Ta3NbO6 (P-1)

Ta3NbO6 was derived from Nb2O3 (R-3; itself a constructed crystal) by replacing 75% of the Nb by Ta in an ordered pattern.

VASP relaxed the cell in HSE06, with PBE PAW potentials (O, Nb_sv, Ta_pv), a 520 eV cutoff, Gaussian smearing of 0.02 eV, 25% exact exchange screened at 0.2 1/Å, and energies, forces and stresses corrected to twice the k-points along each axis by r2SCAN's change. A copy was also relaxed with r2SCAN (VASP) and the machine-learned potential SevenNet-l3i5+D3(BJ).

Computing times, on virtual CPUs of a shared Intel Xeon server
Method | k-points | One run
HSE06 (VASP) | 2×2×2 | 9.6 min on 16 CPUs
r2SCAN (VASP) | 3×3×3 | 8 min on 2 CPUs
SevenNet-l3i5+D3(BJ) | n/a | 1.3 s on 1 CPU
One run is the wall time to compute the 20-atom cell from scratch, at fixed geometry with those k-points, plus any analysis of its bands, orbitals and charges, which differs between methods. Semilocal runs correct the energies, forces and stresses of HSE06 (VASP) for a coarse k-mesh, and a single run's time leaves them out.

The HSE06 k-mesh is coarse, which can put its gap about 0.1 eV off.

Triclinic, P-1 (No. 2), with a = 6.695 Å, b = 6.707 Å, c = 6.716 Å, α = 73.7°, β = 73.5°, γ = 74.0°
O 2i (0.524, 0.146, 0.298), 2i (0.140, 0.304, 0.523), 2i (0.302, 0.527, 0.144), 2i (0.924, 0.322, 0.246), 2i (0.321, 0.248, 0.928), 2i (0.242, 0.924, 0.321)
Ta 2i (0.224, 0.220, 0.226), 2i (0.217, 0.610, 0.444), 2i (0.611, 0.443, 0.216)
Nb 2i (0.442, 0.217, 0.611)

Property | Method and value
Band gap (eV) | HSE06 gives 0.96, r2SCAN gives 0.54
Formation energy (eV/atom) | HSE06 gives −2.531, r2SCAN gives −2.641, SevenNet-l3i5+D3(BJ) gives −2.354
Volume per atom (Å³) | HSE06 gives 13.56, r2SCAN gives 13.68, SevenNet-l3i5+D3(BJ) gives 13.72
Harmonic-mean hole mass (m_e) | r2SCAN gives 1.42

In HSE06 the gap is indirect; the valence edge is mainly Ta d, Nb d and O p; the conduction edge is mainly Ta d and Nb d. PBEsol in the program VASP disagrees on the harmonic-mean hole mass, giving 2.58 m_e.

Its HSE06 energy of mixing from Nb2O3 and Ta2O3 in the R-3 structure is −18 meV/atom.